Relaxed surfaces of Al2SiTe (P-3m1)

Miller indices refer to the conventional cell with roughly a = 4.1 Å, c = 13.9 Å. A slab's termination, or an adsorbate's site, needn't be the most stable one. Unless it was free, the lattice is the bulk crystal's, which may come from another functional.

A (0001) slab (4 Al, 2 Si and 2 Te atoms), relaxed in r2SCAN+rVV10 with the first 4 atoms held:
8
Lattice="4.1281 0 0 -2.064 3.575 0 0 0 24.7634" pbc="T T F"
Si 2.064 1.192 10.766
Al 0 2.383 11.364
Al 2.064 1.192 13.399
Si 0 2.383 13.998
Te 0 2.383 7.13
Al 2.064 1.192 8.368
Al 0 2.383 16.395
Te 2.064 1.192 17.633
